Relaxed structures: F-43m TiNiSn(110) on Imma Zn2SnO4(010) [spinel (110)]

2 cells of TiNiSn(110) on 1 of Zn2SnO4(010), with [001] along [100]; the film is strained by +3.9% and +1.6% in the plane and −2.1% along its normal. The learned potential PET-MAD placed the film on the substrate, for up to three pairs of terminations. DFT then relaxed up to 6 Å on each side of the interface, with the rest of the substrate held and the rest of the film rigid, and the same atoms of each slab alone.

The interface (22 Ni, 64 O, 38 Sn, 22 Ti and 32 Zn atoms), relaxed in r2SCAN+rVV10:
178
Lattice="5.9844 0 0 0 8.6596 0 0 0 60.48" pbc="T T F"
O 1.538 4.571 7.384
O 4.448 4.571 7.382
O 1.453 8.418 7.382
O 4.529 8.416 7.383
Zn 1.496 6.496 7.62
Zn 4.489 6.494 7.618
Zn 2.992 0.754 7.813
Zn 0.001 3.574 7.813
Sn 0 0.033 8.773
Sn 2.994 4.294 8.773
O 2.993 6.356 8.932
O 0.001 6.633 8.932
O 5.983 2.065 8.959
O 2.991 2.263 8.96
O 1.391 0.06 10.42
O 4.593 0.06 10.42
O 1.601 4.268 10.42
O 4.385 4.269 10.421
Zn 1.496 2.165 10.474
Zn 4.488 2.165 10.474
Zn 0 5.482 10.507
Zn 2.993 7.506 10.507
O 5.983 2.042 11.899
O 2.991 2.287 11.9
Sn 0 0 11.979
Sn 2.992 4.33 11.979
O 2.992 6.368 12.085
O 0 6.622 12.085
Zn 2.992 1.222 13.538
Zn 0 3.108 13.538
O 1.593 4.335 13.538
O 4.391 4.335 13.538
Zn 1.496 6.495 13.538
Zn 4.488 6.495 13.538
O 1.399 8.654 13.538
O 4.585 8.654 13.538
O 2.992 6.368 14.992
O 0 6.622 14.992
Sn 0 0 15.097
Sn 2.992 4.33 15.097
O 0 2.038 15.203
O 2.992 2.292 15.203
O 1.399 0.006 16.656
O 4.585 0.006 16.656
Zn 1.496 2.165 16.656
Zn 4.488 2.165 16.656
O 1.593 4.324 16.656
O 4.391 4.324 16.656
Zn 0 5.552 16.656
Zn 2.992 7.438 16.656
O 0 2.038 18.11
O 2.992 2.292 18.11
Sn 0 0 18.215
Sn 2.992 4.33 18.215
O 2.992 6.368 18.321
O 0 6.622 18.321
Zn 2.992 1.222 19.774
Zn 0 3.108 19.774
O 1.593 4.335 19.774
O 4.391 4.335 19.774
Zn 1.496 6.495 19.774
Zn 4.488 6.495 19.774
O 1.399 8.654 19.774
O 4.585 8.654 19.774
O 2.992 6.368 21.228
O 0 6.622 21.228
Sn 0 0 21.333
Sn 2.992 4.33 21.333
O 0 2.038 21.439
O 2.992 2.292 21.439
O 1.399 0.006 22.892
O 4.585 0.006 22.892
Zn 1.496 2.165 22.892
Zn 4.488 2.165 22.892
O 1.593 4.324 22.892
O 4.391 4.324 22.892
Zn 0 5.552 22.892
Zn 2.992 7.438 22.892
O 0 2.038 24.346
O 2.992 2.292 24.346
Sn 0 0 24.451
Sn 2.992 4.33 24.451
O 2.992 6.368 24.557
O 0 6.622 24.557
O 4.588 0 26.009
Zn 3.001 1.234 26.021
Zn 0.005 3.119 25.991
O 1.608 4.335 26.015
O 4.388 4.329 26.024
Zn 1.505 6.492 26.011
Zn 4.495 6.492 25.995
O 1.415 8.655 25.979
O 0.003 6.621 27.432
Sn 0.03 0.017 27.536
O 3.023 6.359 27.462
O 5.972 2.061 27.643
Sn 2.996 4.326 27.585
O 3.007 2.289 27.722
O 1.557 0.041 28.947
Zn 5.863 5.478 29.045
Zn 3.176 7.536 29.028
Zn 1.452 2.214 29.072
O 1.53 4.32 29.075
O 4.761 0.015 29.159
Zn 4.474 2.123 29.192
O 4.229 4.33 29.268
O 5.983 2.001 30.498
O 5.892 6.547 30.632
Sn 0.391 8.539 30.632
O 3.098 2.176 30.734
Sn 2.737 4.505 30.759
O 3.121 6.664 30.799
Ti 2.758 2.046 32.515
Ti 2.749 6.747 32.586
Sn 5.964 2.307 32.657
Sn 5.951 6.37 32.747
Ni 1.452 4.346 32.824
Ni 1.296 0.03 32.851
Ni 4.367 2.179 34.626
Ti 5.805 0.038 34.711
Ti 5.889 4.338 34.728
Sn 2.963 4.364 34.749
Ni 4.34 6.564 34.654
Sn 2.893 0.057 34.76
Ti 2.881 2.209 36.738
Sn 5.896 2.196 36.731
Ti 2.874 6.525 36.742
Sn 5.894 6.525 36.727
Ni 1.34 0.035 36.765
Ni 1.354 4.359 36.763
Sn 2.905 0.034 38.777
Ti 5.867 0.035 38.778
Ni 4.354 2.199 38.778
Sn 2.905 4.364 38.777
Ti 5.867 4.365 38.778
Ni 4.354 6.529 38.778
Ni 1.362 0.034 40.819
Ti 2.874 2.2 40.819
Sn 5.897 2.199 40.817
Ni 1.362 4.364 40.819
Ti 2.874 6.53 40.819
Sn 5.897 6.529 40.817
Sn 2.905 0.034 42.858
Ti 5.867 0.035 42.859
Ni 4.354 2.199 42.859
Sn 2.905 4.364 42.858
Ti 5.867 4.365 42.859
Ni 4.354 6.529 42.859
Ni 1.362 0.034 44.9
Ti 2.874 2.2 44.9
Sn 5.897 2.199 44.899
Ni 1.362 4.364 44.9
Ti 2.874 6.53 44.9
Sn 5.897 6.529 44.899
Sn 2.905 0.034 46.94
Ti 5.867 0.035 46.941
Ni 4.354 2.199 46.941
Sn 2.905 4.364 46.94
Ti 5.867 4.365 46.941
Ni 4.354 6.529 46.941
Ni 1.36 0.033 48.962
Ti 2.881 2.201 48.957
Sn 5.902 2.2 48.976
Ni 1.36 4.363 48.962
Ti 2.881 6.531 48.957
Sn 5.902 6.529 48.976
Sn 2.925 0.036 50.971
Ti 5.876 0.037 51.036
Ni 4.342 2.2 51.009
Sn 2.925 4.366 50.971
Ti 5.876 4.367 51.036
Ni 4.342 6.53 51.009
Ni 1.312 0.038 52.91
Ti 2.76 2.203 52.877
Ni 1.312 4.368 52.91
Ti 2.76 6.533 52.877
Sn 5.867 2.204 53.127
Sn 5.867 6.534 53.127

The strained slab of F-43m TiNiSn(110) alone (22 Ni, 22 Sn and 22 Ti atoms), relaxed in r2SCAN+rVV10:
66
Lattice="5.9844 0 0 0 8.6596 0 0 0 33.6" pbc="T T F"
Sn 5.853 2.197 6.47
Sn 5.853 6.527 6.47
Ni 1.397 0.032 6.75
Ni 1.397 4.362 6.75
Ti 2.83 2.197 6.76
Ti 2.83 6.527 6.76
Ti 5.939 0.032 8.594
Ni 4.364 2.197 8.633
Ti 5.939 4.362 8.594
Ni 4.364 6.527 8.633
Sn 2.985 0.032 8.687
Sn 2.985 4.362 8.687
Ni 1.407 0.032 10.69
Ti 2.905 2.196 10.69
Sn 5.937 2.197 10.667
Ni 1.407 4.362 10.69
Ti 2.905 6.526 10.69
Sn 5.937 6.527 10.667
Sn 2.952 0.031 12.718
Ti 5.913 0.032 12.719
Ni 4.401 2.196 12.719
Sn 2.952 4.361 12.718
Ti 5.913 4.362 12.719
Ni 4.401 6.526 12.719
Ni 1.409 0.031 14.76
Ti 2.921 2.197 14.759
Sn 5.944 2.196 14.758
Ni 1.409 4.361 14.76
Ti 2.921 6.527 14.759
Sn 5.944 6.526 14.758
Sn 2.952 0.031 16.799
Ti 5.913 0.032 16.8
Ni 4.401 2.196 16.8
Sn 2.952 4.361 16.799
Ti 5.913 4.362 16.8
Ni 4.401 6.526 16.8
Ni 1.409 0.031 18.841
Ti 2.921 2.197 18.841
Sn 5.944 2.196 18.84
Ni 1.409 4.361 18.841
Ti 2.921 6.527 18.841
Sn 5.944 6.526 18.84
Sn 2.952 0.031 20.88
Ti 5.913 0.032 20.881
Ni 4.401 2.196 20.882
Sn 2.952 4.361 20.88
Ti 5.913 4.362 20.881
Ni 4.401 6.526 20.882
Ni 1.406 0.03 22.903
Ti 2.928 2.198 22.898
Sn 5.949 2.197 22.917
Ni 1.406 4.36 22.903
Ti 2.928 6.528 22.898
Sn 5.949 6.527 22.917
Sn 2.972 0.033 24.912
Sn 2.972 4.363 24.912
Ti 5.923 0.034 24.977
Ni 4.389 2.197 24.95
Ti 5.923 4.364 24.977
Ni 4.389 6.527 24.95
Ti 2.807 2.2 26.818
Ti 2.807 6.53 26.818
Ni 1.359 0.036 26.851
Ni 1.359 4.365 26.851
Sn 5.914 2.201 27.067
Sn 5.914 6.531 27.067

The interface (22 Ni, 64 O, 38 Sn, 22 Ti and 32 Zn atoms), relaxed in r2SCAN+rVV10:
178
Lattice="5.9844 0 0 0 8.6596 0 0 0 60.48" pbc="T T F"
O 0.005 2.157 7.289
O 2.995 2.173 7.285
O 2.994 6.004 7.379
O 0.005 6.984 7.382
Sn 0.003 0.271 7.527
Sn 2.993 4.059 7.525
Zn 1.502 6.497 8.765
Zn 4.493 6.492 8.764
O 1.439 0.024 9.003
O 4.549 0.022 9
Zn 2.995 1.258 9.018
Zn 0.001 3.07 9.021
O 1.557 4.306 9
O 4.429 4.306 9.001
O 2.991 6.412 10.317
O 5.983 6.577 10.318
Sn 2.993 4.396 10.541
Sn 0 8.593 10.541
O 0 1.984 10.656
O 2.993 2.345 10.653
Zn 0.001 5.582 12.041
Zn 2.993 7.408 12.042
Zn 1.499 2.163 12.071
Zn 4.491 2.166 12.072
O 1.59 4.351 12.082
O 4.395 4.352 12.082
O 1.402 8.638 12.082
O 4.583 8.639 12.081
O 0 2.038 13.524
O 2.992 2.292 13.524
Sn 0 0 13.63
Sn 2.992 4.33 13.63
O 2.992 6.368 13.735
O 0 6.622 13.735
Zn 2.992 1.222 15.189
Zn 0 3.108 15.189
O 1.593 4.335 15.189
O 4.391 4.335 15.189
Zn 1.496 6.495 15.189
Zn 4.488 6.495 15.189
O 1.399 8.654 15.189
O 4.585 8.654 15.189
O 2.992 6.368 16.642
O 0 6.622 16.642
Sn 0 0 16.748
Sn 2.992 4.33 16.748
O 0 2.038 16.853
O 2.992 2.292 16.853
O 1.399 0.006 18.306
O 4.585 0.006 18.306
Zn 1.496 2.165 18.306
Zn 4.488 2.165 18.306
O 1.593 4.324 18.306
O 4.391 4.324 18.306
Zn 0 5.552 18.306
Zn 2.992 7.438 18.306
O 0 2.038 19.76
O 2.992 2.292 19.76
Sn 0 0 19.866
Sn 2.992 4.33 19.866
O 2.992 6.368 19.971
O 0 6.622 19.971
Zn 2.992 1.222 21.425
Zn 0 3.108 21.425
O 1.593 4.335 21.425
O 4.391 4.335 21.425
Zn 1.496 6.495 21.425
Zn 4.488 6.495 21.425
O 1.399 8.654 21.425
O 4.585 8.654 21.425
O 2.992 6.368 22.878
O 0 6.622 22.878
Sn 0 0 22.983
Sn 2.992 4.33 22.983
O 0 2.038 23.089
O 2.992 2.292 23.089
O 1.399 0.006 24.543
O 4.585 0.006 24.543
Zn 1.496 2.165 24.543
Zn 4.488 2.165 24.543
O 1.593 4.324 24.543
O 4.391 4.324 24.543
Zn 0 5.552 24.543
Zn 2.992 7.438 24.543
O 0 2.047 26.016
O 2.998 2.275 25.979
Sn 0.004 0.018 26.105
Sn 2.997 4.301 26.107
O 2.999 6.347 26.178
O 0.007 6.639 26.172
O 1.403 0.014 27.646
Zn 3.014 1.187 27.621
Zn 1.526 6.511 27.577
Zn 4.484 6.507 27.572
O 4.617 0.006 27.689
Zn 0.009 3.068 27.711
O 1.604 4.306 27.661
O 4.41 4.312 27.672
O 3.018 6.302 29.019
O 0.004 6.668 28.951
Sn 3.013 4.29 29.246
Sn 0.041 0.011 29.271
O 3.055 2.267 29.273
O 5.949 2.036 29.47
Zn 0.051 5.35 30.213
O 1.477 4.208 30.595
O 1.535 8.616 30.616
Zn 1.622 2.065 30.725
O 4.514 4.346 30.744
Zn 3.053 7.191 30.711
Zn 4.349 2.055 30.872
O 4.713 8.551 30.857
Ti 4.244 4.362 32.638
Ti 4.292 8.561 32.691
Ni 2.88 2.141 32.839
Sn 1.507 8.61 32.834
Sn 1.526 4.311 32.853
Ni 2.872 6.454 32.942
Ni 5.851 4.289 34.731
Ni 5.855 8.623 34.739
Ti 1.361 2.123 34.784
Sn 4.417 2.133 34.782
Ti 1.347 6.466 34.825
Sn 4.427 6.454 34.836
Ni 2.86 2.13 36.829
Sn 1.42 4.288 36.812
Ti 4.384 4.287 36.812
Ni 2.85 6.46 36.85
Sn 1.421 8.631 36.818
Ti 4.383 8.63 36.813
Ti 1.389 2.131 38.857
Sn 4.412 2.13 38.856
Ni 5.861 4.295 38.857
Ti 1.389 6.46 38.857
Sn 4.412 6.459 38.856
Ni 5.861 8.624 38.857
Ni 2.869 2.13 40.898
Sn 1.419 4.295 40.897
Ti 4.381 4.295 40.898
Ni 2.869 6.459 40.898
Sn 1.419 8.624 40.897
Ti 4.381 8.625 40.898
Ti 1.389 2.131 42.938
Sn 4.412 2.13 42.937
Ni 5.861 4.295 42.939
Ti 1.389 6.46 42.938
Sn 4.412 6.459 42.937
Ni 5.861 8.624 42.939
Ni 2.869 2.13 44.979
Sn 1.419 4.295 44.978
Ti 4.381 4.295 44.979
Ni 2.869 6.459 44.979
Sn 1.419 8.624 44.978
Ti 4.381 8.625 44.979
Ti 1.389 2.131 47.02
Sn 4.412 2.13 47.019
Ni 5.861 4.295 47.02
Ti 1.389 6.46 47.02
Sn 4.412 6.459 47.019
Ni 5.861 8.624 47.02
Ni 2.866 2.129 49.042
Ti 4.388 4.296 49.036
Ni 2.866 6.459 49.042
Ti 4.388 8.626 49.036
Sn 1.424 4.295 49.055
Sn 1.424 8.625 49.055
Sn 4.431 2.132 51.05
Sn 4.431 6.461 51.05
Ti 1.398 2.133 51.115
Ni 5.849 4.296 51.089
Ti 1.398 6.463 51.115
Ni 5.849 8.626 51.089
Ni 2.819 2.134 52.989
Ti 4.266 4.299 52.957
Ni 2.819 6.464 52.989
Ti 4.266 8.629 52.957
Sn 1.389 4.3 53.206
Sn 1.389 8.629 53.206
